Relaxed structures: I-4 Cu2ZnGeTe4(001) on Pnma SrZrO3(101)

2 cells of Cu2ZnGeTe4(001) on 1 of SrZrO3(101), with [110] along [010]; the film is strained by −3.2% and −3.2% in the plane and +3.9% along its normal. The learned potential PET-MAD placed the film on the substrate, for up to three pairs of terminations. DFT then relaxed up to 6 Å on each side of the interface, with the rest of the substrate held and the rest of the film rigid, and the same atoms of each slab alone.

The interface (16 Cu, 8 Ge, 60 O, 20 Sr, 32 Te, 8 Zn and 20 Zr atoms), relaxed in r2SCAN+rVV10:
164
Lattice="8.203 0 0 0 8.208 0 0 0 57.6" pbc="T T F"
Sr 2.051 1.557 7.125
O 4.453 4.135 7.08
O 7.848 4.135 7.08
O 0.373 7.87 7.055
O 3.73 7.867 7.055
Sr 2.055 6.104 7.152
Sr 6.156 2.248 7.253
Sr 6.151 6.005 7.297
O 6.153 0.186 8.67
O 0.395 1.924 8.87
O 3.704 1.923 8.869
O 2.05 4.441 8.925
Zr 0.016 3.983 9.082
Zr 4.086 3.981 9.083
Zr 4.129 8.081 9.064
Zr 8.176 8.08 9.064
O 6.152 3.54 9.348
O 4.501 6.032 9.336
O 7.802 6.033 9.335
O 2.051 7.771 9.413
Sr 2.05 1.841 11.022
Sr 2.051 5.9 11.1
O 4.419 0.168 11.162
O 7.887 0.168 11.162
O 0.321 3.709 11.18
O 3.78 3.709 11.18
Sr 6.152 2.035 11.329
Sr 6.152 6.192 11.282
O 6.152 4.231 12.839
O 0.313 6.062 12.905
O 3.789 6.062 12.905
O 2.051 0.279 12.99
Zr 0 4.011 13.213
Zr 4.102 4.011 13.213
Zr 0 8.115 13.213
Zr 4.102 8.115 13.213
O 6.152 7.742 13.436
O 4.414 1.96 13.522
O 7.89 1.96 13.522
O 2.051 3.791 13.587
Sr 2.051 5.977 15.115
Sr 2.051 1.823 15.165
O 4.414 4.335 15.264
O 7.89 4.335 15.264
O 0.313 7.822 15.266
O 3.789 7.822 15.266
Sr 6.152 2.126 15.365
Sr 6.152 6.18 15.416
O 6.152 0.158 16.943
O 0.313 1.989 17.009
O 3.789 1.989 17.009
O 2.051 4.414 17.094
Zr 0 4.042 17.317
Zr 4.102 4.042 17.317
Zr 0 8.146 17.317
Zr 4.102 8.146 17.317
O 6.152 3.67 17.54
O 4.414 6.095 17.626
O 7.89 6.095 17.626
O 2.051 7.926 17.691
Sr 2.051 1.904 19.218
Sr 2.051 5.958 19.269
O 4.414 0.262 19.368
O 7.89 0.262 19.368
O 0.313 3.749 19.37
O 3.789 3.749 19.37
Sr 6.152 2.107 19.52
Sr 6.152 6.261 19.469
O 6.152 4.293 21.047
O 3.827 6.129 21.041
O 0.289 6.125 21.097
O 2.058 0.339 21.219
Zr 0.014 4.065 21.401
Zr 4.083 4.078 21.407
Zr 0.013 8.171 21.401
Zr 4.095 8.165 21.406
O 6.153 7.846 21.636
O 4.399 2.026 21.739
O 7.906 2.021 21.69
O 2.054 3.854 21.763
O 7.977 4.389 23.447
Sr 1.987 1.93 23.47
Sr 6.193 2.014 23.534
O 4.286 4.55 23.472
Sr 1.997 6.002 23.513
O 3.883 7.758 23.484
O 0.218 7.891 23.463
Sr 6.219 6.181 23.57
O 4.104 2.016 25.001
O 8.159 2.012 25.072
O 2.033 3.998 25.135
O 6.125 8.129 25.202
Zr 4.074 0.03 25.419
Zr 4.105 4.003 25.392
Zr 0.019 0 25.481
O 2.044 0.102 25.546
Zr 8.179 4.017 25.451
O 6.12 4.077 25.482
O 0.05 6.118 25.649
O 3.794 6.111 25.984
Cu 0.56 6.087 27.561
Ge 2.973 6.117 27.642
Te 0.084 0.212 28.598
Te 4.031 0.166 28.605
Te 8.199 3.786 28.585
Te 4.146 3.924 28.609
Zn 6.187 8.084 30.031
Zn 2.04 3.93 30.135
Cu 6.211 4.1 30.089
Cu 2.028 8.164 30.177
Te 6.163 2.043 31.646
Te 1.947 1.906 31.747
Te 2.078 6.107 31.653
Te 6.043 6.057 31.674
Ge 4.056 1.992 33.225
Cu 8.16 1.991 33.221
Cu 4.058 6.095 33.221
Ge 8.158 6.096 33.225
Te 0.003 3.99 34.782
Te 4.016 4.097 34.781
Te 4.105 8.094 34.782
Te 8.118 8.201 34.781
Cu 2.01 4.047 36.32
Zn 6.111 4.049 36.324
Zn 2.009 8.153 36.324
Cu 6.111 8.151 36.32
Te 6.058 1.947 37.86
Te 2.054 2.044 37.862
Te 1.957 6.051 37.86
Te 6.155 6.148 37.862
Cu 4.058 1.991 39.417
Ge 8.158 1.992 39.421
Ge 4.056 6.096 39.421
Cu 8.16 6.095 39.417
Te 4.105 3.99 40.979
Te 8.118 4.097 40.978
Te 0.003 8.094 40.979
Te 4.016 8.201 40.978
Zn 2.009 4.049 42.521
Cu 6.111 4.047 42.516
Cu 2.01 8.151 42.516
Zn 6.111 8.153 42.521
Te 1.957 1.947 44.057
Te 6.155 2.044 44.059
Te 2.054 6.148 44.059
Te 6.058 6.051 44.057
Ge 4.056 1.992 45.618
Cu 8.16 1.991 45.614
Cu 4.058 6.095 45.614
Ge 8.158 6.096 45.618
Te 4.196 8.108 47.129
Te 8.201 4.009 47.215
Te 3.997 4.073 47.152
Te 8.164 8.206 47.213
Cu 6.159 0.012 48.824
Cu 2.016 4.065 48.755
Zn 6.099 4.145 48.751
Zn 2.067 7.988 48.753
Cu 4.008 1.212 49.424
Te 1.79 2.025 50.331
Te 2.625 5.973 50.321
Te 5.457 6.179 50.305
Ge 7.923 0.28 50.623
Te 6.048 2.182 50.551

The strained slab of I-4 Cu2ZnGeTe4(001) alone (16 Cu, 8 Ge, 32 Te and 8 Zn atoms), relaxed in r2SCAN+rVV10:
64
Lattice="8.203 0 0 0 8.208 0 0 0 35.84" pbc="T T F"
Ge 5.337 5.937 6.792
Te 8.002 0.399 7.09
Te 4.147 3.678 7.16
Te 8.115 3.688 7.195
Te 3.799 7.973 7.319
Cu 7.541 6.181 7.879
Zn 5.949 0.258 8.677
Zn 2.006 3.953 8.656
Cu 1.564 7.921 8.717
Cu 6.128 4.203 8.768
Te 1.918 1.823 10.285
Te 2.028 6.035 10.299
Te 6.025 6.232 10.325
Te 6.143 2.202 10.367
Ge 4.025 1.966 11.87
Cu 8.129 1.966 11.866
Cu 4.027 6.07 11.866
Ge 8.127 6.07 11.87
Te 8.175 3.965 13.428
Te 3.985 4.071 13.427
Te 4.074 8.069 13.428
Te 8.087 8.175 13.427
Cu 1.979 4.022 14.966
Zn 6.08 4.024 14.97
Zn 1.978 8.128 14.97
Cu 6.08 8.126 14.966
Te 6.027 1.922 16.506
Te 2.022 2.018 16.508
Te 1.926 6.026 16.506
Te 6.124 6.122 16.508
Cu 4.027 1.966 18.063
Ge 8.127 1.966 18.067
Ge 4.025 6.07 18.067
Cu 8.129 6.07 18.063
Te 4.074 3.965 19.625
Te 8.087 4.071 19.623
Te 8.175 8.069 19.625
Te 3.985 8.175 19.623
Zn 1.978 4.024 21.166
Cu 6.08 4.022 21.162
Cu 1.979 8.126 21.162
Zn 6.08 8.128 21.166
Te 1.926 1.922 22.702
Te 6.124 2.018 22.704
Te 6.027 6.026 22.702
Te 2.022 6.122 22.704
Ge 4.025 1.966 24.263
Cu 8.129 1.966 24.259
Cu 4.027 6.07 24.259
Ge 8.127 6.07 24.263
Te 3.966 4.048 25.797
Te 4.165 8.082 25.775
Te 8.17 3.984 25.86
Te 8.133 8.181 25.858
Cu 1.985 4.04 27.4
Zn 6.068 4.12 27.397
Zn 2.036 7.962 27.398
Cu 6.128 8.195 27.47
Cu 3.976 1.187 28.069
Te 1.759 1.999 28.976
Te 2.594 5.947 28.967
Te 5.426 6.153 28.95
Te 6.017 2.157 29.197
Ge 7.891 0.255 29.269

The interface (16 Cu, 8 Ge, 60 O, 20 Sr, 32 Te, 8 Zn and 20 Zr atoms), relaxed in r2SCAN+rVV10:
164
Lattice="8.203 0 0 0 8.208 0 0 0 57.6" pbc="T T F"
O 6.154 3.922 6.946
O 2.052 0.025 7.148
O 0.106 6.015 7.096
O 4.003 6.015 7.097
Zr 4.168 3.995 7.341
Zr 8.138 3.996 7.342
Zr 0.025 8.034 7.373
Zr 4.075 8.034 7.372
O 2.054 3.882 7.538
O 4.171 1.909 7.604
O 8.139 1.91 7.607
O 6.154 8.02 7.596
Sr 2.05 1.871 9.1
Sr 2.05 5.934 9.073
Sr 6.152 1.986 9.228
O 4.437 4.248 9.295
O 7.872 4.251 9.295
O 0.28 7.743 9.32
O 3.824 7.745 9.32
Sr 6.151 6.165 9.369
O 6.153 0.105 10.966
O 0.333 1.929 11.057
O 3.768 1.929 11.057
O 2.051 4.365 11.1
Zr 4.108 3.972 11.361
Zr 8.196 3.973 11.361
Zr 4.102 8.098 11.369
Zr 8.201 8.098 11.368
O 6.152 3.607 11.572
O 4.414 6.033 11.658
O 7.89 6.033 11.658
O 2.051 7.864 11.723
Sr 2.051 1.842 13.251
Sr 2.051 5.896 13.301
O 4.414 0.2 13.4
O 7.89 0.2 13.4
O 0.313 3.687 13.402
O 3.789 3.687 13.402
Sr 6.152 6.199 13.501
Sr 6.152 2.045 13.552
O 6.152 4.231 15.079
O 0.313 6.062 15.145
O 3.789 6.062 15.145
O 2.051 0.279 15.23
Zr 0 4.011 15.453
Zr 4.102 4.011 15.453
Zr 0 8.115 15.453
Zr 4.102 8.115 15.453
O 6.152 7.742 15.676
O 4.414 1.96 15.762
O 7.89 1.96 15.762
O 2.051 3.791 15.827
Sr 2.051 1.823 17.405
Sr 2.051 5.977 17.355
O 4.414 4.335 17.504
O 7.89 4.335 17.504
O 0.313 7.822 17.506
O 3.789 7.822 17.506
Sr 6.152 2.126 17.605
Sr 6.152 6.18 17.656
O 6.152 0.158 19.183
O 0.313 1.989 19.249
O 3.789 1.989 19.249
O 2.051 4.414 19.334
Zr 0 4.042 19.557
Zr 4.102 4.042 19.557
Zr 0 8.146 19.557
Zr 4.102 8.146 19.557
O 6.152 3.67 19.78
O 4.414 6.095 19.866
O 7.89 6.095 19.866
O 2.051 7.926 19.931
Sr 2.052 1.887 21.437
Sr 2.049 5.989 21.498
O 4.447 0.262 21.568
O 7.889 0.267 21.581
O 0.298 3.756 21.646
O 3.793 3.768 21.629
Sr 6.152 6.236 21.705
Sr 6.155 2.098 21.761
O 2.058 0.343 23.374
O 0.368 6.086 23.398
O 3.737 6.1 23.377
O 6.16 4.355 23.453
Zr 4.122 8.18 23.643
Zr 0.029 4.051 23.676
Zr 4.064 4.063 23.696
Zr 8.177 8.167 23.685
O 6.156 7.699 23.833
O 4.485 2.029 23.904
O 7.8 2.03 23.968
O 2.037 3.764 24.142
Sr 2.087 6.24 25.435
Sr 2.049 1.61 25.612
O 0.385 7.963 25.612
O 3.834 7.971 25.605
Sr 6.066 2.312 25.772
O 4.434 4.307 25.771
Sr 6.043 6.235 25.812
O 7.881 4.304 25.882
Cu 3.267 4.135 27.339
Ge 0.661 4.17 27.456
Te 3.76 1.853 28.606
Te 8.024 1.903 28.592
Te 3.799 6.4 28.646
Te 7.897 6.265 28.743
Zn 5.867 2.117 30.081
Cu 1.826 2.07 30.192
Cu 5.762 6.101 30.162
Zn 1.807 6.237 30.242
Te 1.732 4.08 31.727
Te 5.965 4.149 31.733
Te 5.846 8.169 31.694
Te 1.862 0.115 31.782
Cu 3.852 0.006 33.277
Ge 7.951 0.006 33.281
Ge 3.849 4.11 33.281
Cu 7.953 4.11 33.277
Te 3.898 2.005 34.839
Te 7.911 2.111 34.837
Te 8 6.109 34.839
Te 3.809 6.215 34.837
Zn 1.802 2.064 36.381
Cu 5.905 2.062 36.376
Cu 1.803 6.166 36.376
Zn 5.904 6.168 36.381
Te 5.948 0.058 37.918
Te 5.852 4.066 37.916
Te 1.847 4.162 37.918
Te 1.75 8.17 37.916
Ge 3.849 0.006 39.477
Cu 7.953 0.006 39.474
Cu 3.852 4.11 39.474
Ge 7.951 4.11 39.477
Te 8 2.005 41.035
Te 3.809 2.111 41.034
Te 3.898 6.109 41.035
Te 7.911 6.215 41.034
Cu 1.803 2.062 42.573
Zn 5.904 2.064 42.577
Zn 1.802 6.168 42.577
Cu 5.905 6.166 42.573
Te 1.847 0.058 44.115
Te 1.75 4.066 44.113
Te 5.948 4.162 44.115
Te 5.852 8.17 44.113
Cu 3.852 0.006 45.67
Ge 7.951 0.006 45.674
Ge 3.849 4.11 45.674
Cu 7.953 4.11 45.67
Te 7.892 2.088 47.208
Te 8.091 6.122 47.185
Te 3.893 2.024 47.271
Te 3.856 6.221 47.269
Cu 5.91 2.08 48.811
Zn 1.791 2.16 48.807
Zn 5.962 6.002 48.809
Cu 1.85 6.235 48.881
Cu 7.902 7.435 49.48
Te 5.685 0.039 50.387
Te 6.52 3.987 50.378
Te 1.149 4.193 50.361
Te 1.74 0.197 50.608
Ge 3.614 6.503 50.679
